Orthorhombic BeTl2GeTe4 from first principles

BeTl2GeTe4 was derived from BeTl2GeTe4 (I-42m; itself a constructed crystal) by rearranging the Be and Ge atoms into a pattern of space group Fmm2.

The geometry is from r2SCAN (VASP, 500 eV cutoff) under symmetry constraints. Single-point runs followed with the hybrid HSE06 (VASP). Values from PBEsol (Quantum ESPRESSO) follow a separate relaxation.

Computing times, on virtual CPUs of a shared Intel Xeon server
Method | k-points | One run
r2SCAN (VASP) | 4×4×4 | not given
r2SCAN (GPAW) | 4×4×4 | 60 min on 8 CPUs
PBEsol (Quantum ESPRESSO) | 4×4×4 | not given
Hartree-Fock (VASP) | 2×2×2 | not given
HSE06 (VASP) | 4×4×4 | not given
One run is the wall time to compute the 24-atom cell from scratch, at fixed geometry with those k-points, plus any analysis of its bands, orbitals and charges, which differs between methods. HSE06 (VASP) takes its exact exchange from every second k-point along each axis.

Spin-orbit coupling is left out of the properties listed below, though the crystal holds Te and Tl.

data_BeTl2GeTe4
_symmetry_space_group_name_H-M 'Fmm2'
_symmetry_Int_Tables_number 42
_cell_length_a 12.039
_cell_length_b 12.117
_cell_length_c 19.961
_cell_angle_alpha 90
_cell_angle_beta 90
_cell_angle_gamma 90
loop_
_atom_site_label
_atom_site_fract_x
_atom_site_fract_y
_atom_site_fract_z
Be1 0 0 0.9937
Be2 0 0 0.3312
Ge1 0 0 0.6726
Be3 0 0 0.8414
Ge2 0 0 0.164
Ge3 0 0 0.496
Te1 0 0.3396 0.2577
Te2 0 0.16 0.077
Te3 0 0.1609 0.4111
Te4 0.338 0 0.4177
Te5 0.1612 0 0.2518
Te6 0.3344 0 0.0837
Tl1 0.25 0.25 0.4979
Tl2 0.25 0.25 0.3351
Tl3 0.25 0.25 0.1685

At 0 K, the machine-learned potential PET-MAD-S 1.6 finds a vibration that is very soft or unstable. In r2SCAN another ordering, of space group I-42m, lies 20 meV/atom lower.

Property | r2SCAN | HSE06 | PBEsol
Band gap (eV) | 0.03 | 0.24 | 0.00
Formation energy (eV/atom) | −0.271 | n/a | −0.175
Volume per atom (Å³) | 30.33 | n/a | 28.02

Hartree-Fock typically makes a semiconductor's gap 5.9 eV too wide. Hartree-Fock in the program VASP disagrees on the band gap, giving 4.68 eV.